Relaxed structures: Pb2Zr3O8

Biaxial strain was applied to Pb2Zr3O8 in the (010) plane. Positive strain is tensile. Indices refer to the conventional cell of the ordered crystal (C2/m). The atoms and the rest of the lattice relaxed, so that the only stress is the imposed one.

Pb2Zr3O8 (C2/m), relaxed in HSE06 (VASP):
{"group": "C2/m", "cell": {"a": 12.601, "b": 6.456, "c": 5.543, "beta": 110.24}, "sites": [["O", "4i", 0.0851, 0, 0.3979], ["O", "4i", 0.0964, 0.5, 0.4458], ["O", "8j", 0.0927, 0.2316, 0.8942], ["Pb", "4i", 0.195, 0.5, 0.149], ["Zr", "2a", 0, 0, 0], ["Zr", "4h", 0, 0.2577, 0.5]]}

Pb2Zr3O8 (C2/m), +0.5% biaxial strain in the (010) plane, relaxed in HSE06 (VASP):
{"group": "C2/m", "cell": {"a": 12.665, "b": 6.441, "c": 5.57, "beta": 110.24}, "sites": [["O", "4i", 0.0844, 0, 0.3968], ["O", "4i", 0.096, 0.5, 0.4457], ["O", "8j", 0.0919, 0.2323, 0.8936], ["Pb", "4i", 0.1932, 0.5, 0.1484], ["Zr", "2a", 0, 0, 0], ["Zr", "4h", 0, 0.2574, 0.5]]}

Pb2Zr3O8 (C2/m), +0.5% biaxial strain in the (010) plane, relaxed in PBEsol (Quantum ESPRESSO):
{"group": "C2/m", "cell": {"a": 12.171, "b": 6.448, "c": 5.553, "beta": 110.26}, "sites": [["O", "4i", 0.0894, 0, 0.3986], ["O", "4i", 0.1001, 0.5, 0.4485], ["O", "8j", 0.0977, 0.2275, 0.8927], ["Pb", "4i", 0.205, 0.5, 0.1522], ["Zr", "2a", 0, 0, 0], ["Zr", "4h", 0, 0.2586, 0.5]]}

Pb2Zr3O8 (C2/m), +0.5% biaxial strain in the (010) plane, relaxed in r2SCAN (VASP):
{"group": "C2/m", "cell": {"a": 12.367, "b": 6.472, "c": 5.585, "beta": 110.33}, "sites": [["O", "4i", 0.0878, 0, 0.3982], ["O", "4i", 0.099, 0.5, 0.4485], ["O", "8j", 0.0955, 0.2294, 0.893], ["Pb", "4i", 0.2014, 0.5, 0.1515], ["Zr", "2a", 0, 0, 0], ["Zr", "4h", 0, 0.2584, 0.5]]}

Pb2Zr3O8 (C2/m), +1% biaxial strain in the (010) plane, relaxed in HSE06 (VASP):
{"group": "C2/m", "cell": {"a": 12.728, "b": 6.427, "c": 5.598, "beta": 110.24}, "sites": [["O", "4i", 0.0837, 0, 0.3956], ["O", "4i", 0.0955, 0.5, 0.4456], ["O", "8j", 0.0911, 0.2331, 0.8929], ["Pb", "4i", 0.1915, 0.5, 0.1477], ["Zr", "2a", 0, 0, 0], ["Zr", "4h", 0, 0.257, 0.5]]}

Pb2Zr3O8 (C2/m), +1% biaxial strain in the (010) plane, relaxed in PBEsol (Quantum ESPRESSO):
{"group": "C2/m", "cell": {"a": 12.231, "b": 6.428, "c": 5.581, "beta": 110.26}, "sites": [["O", "4i", 0.0886, 0, 0.3974], ["O", "4i", 0.0996, 0.5, 0.4481], ["O", "8j", 0.0969, 0.2284, 0.8922], ["Pb", "4i", 0.2033, 0.5, 0.1516], ["Zr", "2a", 0, 0, 0], ["Zr", "4h", 0, 0.2581, 0.5]]}

Pb2Zr3O8 (C2/m), +1% biaxial strain in the (010) plane, relaxed in r2SCAN (VASP):
{"group": "C2/m", "cell": {"a": 12.428, "b": 6.455, "c": 5.613, "beta": 110.33}, "sites": [["O", "4i", 0.087, 0, 0.397], ["O", "4i", 0.0986, 0.5, 0.4482], ["O", "8j", 0.0947, 0.2303, 0.8925], ["Pb", "4i", 0.1997, 0.5, 0.1509], ["Zr", "2a", 0, 0, 0], ["Zr", "4h", 0, 0.2579, 0.5]]}

Pb2Zr3O8 (C2/m), +1.5% biaxial strain in the (010) plane, relaxed in HSE06 (VASP):
{"group": "C2/m", "cell": {"a": 12.791, "b": 6.414, "c": 5.626, "beta": 110.24}, "sites": [["O", "4i", 0.083, 0, 0.3945], ["O", "4i", 0.0951, 0.5, 0.4456], ["O", "8j", 0.0903, 0.2338, 0.8923], ["Pb", "4i", 0.1898, 0.5, 0.1469], ["Zr", "2a", 0, 0, 0], ["Zr", "4h", 0, 0.2567, 0.5]]}

Pb2Zr3O8 (C2/m), +1.5% biaxial strain in the (010) plane, relaxed in PBEsol (Quantum ESPRESSO):
{"group": "C2/m", "cell": {"a": 12.292, "b": 6.412, "c": 5.608, "beta": 110.26}, "sites": [["O", "4i", 0.0879, 0, 0.3962], ["O", "4i", 0.0992, 0.5, 0.4478], ["O", "8j", 0.0961, 0.2294, 0.8916], ["Pb", "4i", 0.2015, 0.5, 0.1508], ["Zr", "2a", 0, 0, 0], ["Zr", "4h", 0, 0.2577, 0.5]]}

Pb2Zr3O8 (C2/m), +1.5% biaxial strain in the (010) plane, relaxed in r2SCAN (VASP):
{"group": "C2/m", "cell": {"a": 12.49, "b": 6.439, "c": 5.64, "beta": 110.33}, "sites": [["O", "4i", 0.0863, 0, 0.3958], ["O", "4i", 0.0982, 0.5, 0.4481], ["O", "8j", 0.0939, 0.2312, 0.8919], ["Pb", "4i", 0.1979, 0.5, 0.1503], ["Zr", "2a", 0, 0, 0], ["Zr", "4h", 0, 0.2576, 0.5]]}

Pb2Zr3O8 (C2/m), +1.5% biaxial strain in the (010) plane, other dimensions held, relaxed in HSE06 (VASP):
{"group": "C2/m", "cell": {"a": 12.791, "b": 6.457, "c": 5.626, "beta": 110.24}, "sites": [["O", "4i", 0.0827, 0, 0.3948], ["O", "4i", 0.0946, 0.5, 0.4449], ["O", "8j", 0.09, 0.2333, 0.8922], ["Pb", "4i", 0.1888, 0.5, 0.1457], ["Zr", "2a", 0, 0, 0], ["Zr", "4h", 0, 0.2567, 0.5]]}

Pb2Zr3O8 (C2/m), +1.5% biaxial strain in the (010) plane, other dimensions held, relaxed in PBEsol (Quantum ESPRESSO):
{"group": "C2/m", "cell": {"a": 12.292, "b": 6.469, "c": 5.608, "beta": 110.26}, "sites": [["O", "4i", 0.0875, 0, 0.3967], ["O", "4i", 0.0984, 0.5, 0.4466], ["O", "8j", 0.0958, 0.2287, 0.8915], ["Pb", "4i", 0.2004, 0.5, 0.1491], ["Zr", "2a", 0, 0, 0], ["Zr", "4h", 0, 0.2578, 0.5]]}

Pb2Zr3O8 (C2/m), +1.5% biaxial strain in the (010) plane, other dimensions held, relaxed in r2SCAN (VASP):
{"group": "C2/m", "cell": {"a": 12.49, "b": 6.492, "c": 5.64, "beta": 110.33}, "sites": [["O", "4i", 0.086, 0, 0.3962], ["O", "4i", 0.0975, 0.5, 0.4471], ["O", "8j", 0.0936, 0.2306, 0.8918], ["Pb", "4i", 0.1968, 0.5, 0.1486], ["Zr", "2a", 0, 0, 0], ["Zr", "4h", 0, 0.2576, 0.5]]}
